Relaxed surfaces of Ca3Al2Sb4 (Pnnm)

Miller indices refer to the conventional cell with roughly a = 7.0 Å, b = 16.9 Å, c = 4.5 Å. A slab's termination, or an adsorbate's site, needn't be the most stable one. Unless it was free, the lattice is the bulk crystal's, which may come from another functional.

A (100) slab (16 Al, 24 Ca and 32 Sb atoms), relaxed in r2SCAN:
72
Lattice="8.9547 0 0 0 16.8716 0 0 0 29.0153" pbc="T T F"
Ca 0 0.271 7.821
Sb 0 7.365 8.927
Sb 4.477 7.404 8.926
Al 0 9.908 8.949
Al 4.477 9.942 8.982
Sb 2.324 15.781 9.117
Sb 6.63 15.781 9.117
Sb 0 2.878 9.299
Sb 4.477 2.921 9.268
Ca 2.274 5.213 9.35
Ca 6.681 5.213 9.35
Sb 2.225 11.338 9.414
Sb 6.73 11.338 9.414
Ca 4.477 13.619 9.599
Ca 0 13.656 9.676
Al 2.336 1.474 10.051
Al 6.619 1.474 10.051
Ca 2.231 8.363 11.007
Ca 6.724 8.363 11.007
Al 2.211 15.444 11.818
Al 6.743 15.444 11.818
Ca 0 3.266 12.604
Ca 4.477 3.277 12.552
Sb 2.239 1.104 12.69
Sb 6.716 1.104 12.69
Sb 2.23 5.606 12.71
Sb 6.725 5.606 12.71
Sb 0 9.57 12.816
Sb 4.477 9.557 12.802
Sb 0 14.091 12.831
Sb 4.477 14.109 12.774
Ca 2.246 11.74 12.914
Ca 6.708 11.74 12.914
Al 0 6.988 13.573
Al 4.477 6.975 13.56
Ca 0 0.003 14.516
Ca 4.477 16.869 14.5
Al 4.477 9.884 15.443
Al 0 9.897 15.456
Ca 2.231 5.132 16.102
Ca 6.724 5.132 16.102
Sb 0 2.763 16.241
Sb 4.477 2.78 16.184
Sb 0 7.315 16.214
Sb 4.477 7.302 16.199
Sb 2.248 11.265 16.306
Sb 6.707 11.265 16.306
Sb 2.239 15.768 16.325
Sb 6.716 15.768 16.325
Ca 4.477 13.606 16.411
Ca 0 13.594 16.464
Al 2.266 1.428 17.198
Al 6.689 1.428 17.198
Ca 2.247 8.508 18.009
Ca 6.708 8.508 18.009
Al 2.142 15.398 18.964
Al 6.813 15.398 18.964
Ca 4.477 3.216 19.339
Ca 0 3.253 19.416
Sb 2.253 5.533 19.601
Sb 6.702 5.533 19.601
Ca 2.203 11.659 19.666
Ca 6.751 11.659 19.666
Sb 0 13.95 19.747
Sb 4.477 13.994 19.716
Sb 2.153 1.09 19.898
Sb 6.802 1.09 19.898
Al 0 6.93 20.033
Al 4.477 6.964 20.066
Sb 0 9.468 20.089
Sb 4.477 9.507 20.089
Ca 4.477 16.601 21.195

A (100) slab (8 Al, 12 Ca and 16 Sb atoms), relaxed in r2SCAN with the first 16 atoms held:
36
Lattice="4.4774 0 0 0 16.8716 0 0 0 28.0757" pbc="T T F"
Al 2.239 15.424 11.949
Ca 0 3.314 12.581
Sb 2.239 1.143 12.71
Sb 2.239 5.629 12.699
Sb 0 9.579 12.806
Sb 0 14.065 12.817
Ca 2.239 11.75 12.936
Al 0 6.988 13.568
Ca 0 0 14.508
Al 0 9.883 15.447
Ca 2.239 5.122 16.08
Sb 0 2.807 16.198
Sb 0 7.293 16.209
Sb 2.239 11.243 16.316
Sb 2.239 15.729 16.305
Ca 0 13.558 16.434
Ca 0 0.332 7.67
Sb 0 7.411 8.893
Al 0 9.946 8.978
Sb 2.239 15.789 9.135
Sb 0 2.911 9.215
Ca 2.239 5.296 9.373
Sb 2.239 11.364 9.372
Ca 0 13.592 9.716
Al 2.239 1.518 10.108
Ca 2.239 8.392 11.028
Al 2.239 1.402 17.203
Ca 2.239 8.497 18.031
Al 2.239 15.341 19.008
Ca 0 3.163 19.421
Sb 2.239 5.513 19.53
Sb 0 13.926 19.649
Ca 2.239 11.712 19.724
Sb 2.239 1.006 19.856
Al 0 6.911 20.059
Sb 0 9.457 20.091

A (110) slab (8 Al, 12 Ca and 16 Sb atoms), relaxed in r2SCAN:
36
Lattice="4.4774 0 0 0 18.2653 0 0 0 29.138" pbc="T T F"
Sb 2.239 9.716 7.512
Al 0 11.053 8.121
Ca 0 7.592 8.511
Sb 2.239 5.472 9.032
Sb 0 12.889 9.856
Al 2.239 3.171 10.07
Ca 2.239 10.798 10.793
Sb 0 2.078 11.065
Ca 2.239 14.469 11.203
Ca 0 5.413 11.337
Sb 0 8.594 11.783
Ca 2.239 0.177 12.219
Sb 0 16.275 12.518
Al 2.239 7.673 13.112
Sb 2.239 5 13.462
Sb 2.239 12.561 13.806
Al 0 14.154 14.201
Ca 0 3.111 14.481
Ca 0 10.293 14.657
Al 0 17.516 14.937
Sb 2.239 0.843 15.333
Sb 2.239 8.404 15.676
Al 2.239 5.731 16.026
Sb 0 15.395 16.62
Ca 2.239 13.227 16.919
Sb 0 4.81 17.355
Ca 0 7.992 17.801
Ca 2.239 17.201 17.935
Sb 0 11.327 18.073
Ca 2.239 2.606 18.345
Al 2.239 10.233 19.068
Sb 0 0.515 19.282
Sb 2.239 7.932 20.106
Ca 0 5.813 20.627
Al 0 2.352 21.017
Sb 2.239 3.688 21.626

A (121) slab (12 Al, 18 Ca and 24 Sb atoms), relaxed in r2SCAN:
54
Lattice="8.3075 0 0 -3.4813 18.481 0 0 0 25.8605" pbc="T T F"
Sb 0.447 3.695 7.499
Sb 4.547 5.326 7.834
Ca 7.897 1.039 8.649
Sb 2.79 16.836 8.825
Ca 3.196 2.669 9.085
Al 6.802 4.457 9.062
Al 3.287 14.311 9.147
Ca 1.734 5.889 9.204
Sb 1.49 12.398 9.266
Ca 0.025 15.428 9.33
Sb -2.577 13.877 9.749
Al 4.942 6.823 9.855
Sb -1.361 18.249 9.955
Ca 0.521 9.629 10.373
Al 4.987 16.478 10.456
Sb -0.89 6.869 10.613
Ca 4.258 11.304 10.794
Sb 6.186 2.435 10.948
Sb 3.208 8.263 11.348
Ca 1.533 18.044 11.559
Sb 2.036 3.943 11.666
Al 0.994 12.772 11.922
Sb 0.3 15.306 12.434
Ca 0.884 1.151 12.59
Sb -0.936 10.989 12.711
Al 4.307 3.107 12.778
Ca -0.672 4.623 12.93
Ca -2.413 13.863 12.93
Al 2.656 6.139 13.083
Sb 4.418 16.738 13.15
Ca 6.079 8.095 13.27
Sb 3.181 12.421 13.427
Al 2.488 14.954 13.939
Sb 4.927 5.302 14.195
Ca 1.948 9.683 14.301
Sb 3.755 0.982 14.513
Sb 0.776 6.811 14.912
Ca -0.776 16.423 15.067
Sb 7.852 2.376 15.247
Al -1.506 11.248 15.405
Ca 2.96 18.097 15.488
Sb 4.842 9.477 15.905
Al 2.02 2.422 16.005
Sb -2.249 13.85 16.111
Ca 3.456 12.298 16.531
Sb 1.991 15.328 16.594
Ca 5.228 3.357 16.656
Al 0.194 13.416 16.714
Al 0.16 4.789 16.799
Ca 3.766 6.577 16.775
Sb 0.691 10.891 17.035
Ca -0.934 8.207 17.212
Sb 2.415 3.919 18.026
Sb 6.515 5.55 18.362

A (010) slab (4 Al, 6 Ca and 8 Sb atoms), relaxed in r2SCAN:
18
Lattice="4.4774 0 0 0 6.9977 0 0 0 30.0833" pbc="T T F"
Ca 0 4.896 7.774
Sb 0 1.714 7.882
Al 2.239 2.483 9.284
Sb 2.239 5.196 9.72
Ca 0 0.109 10.766
Sb 2.239 1.829 11.967
Al 2.239 4.444 12.319
Sb 0 5.369 13.614
Ca 0 1.95 14.128
Ca 2.239 5.448 15.955
Sb 2.239 1.87 16.469
Al 0 0.945 17.765
Sb 0 5.327 18.117
Ca 2.239 3.607 19.317
Sb 0 1.697 20.363
Al 0 5.982 20.8
Sb 2.239 5.213 22.202
Ca 2.239 1.397 22.31
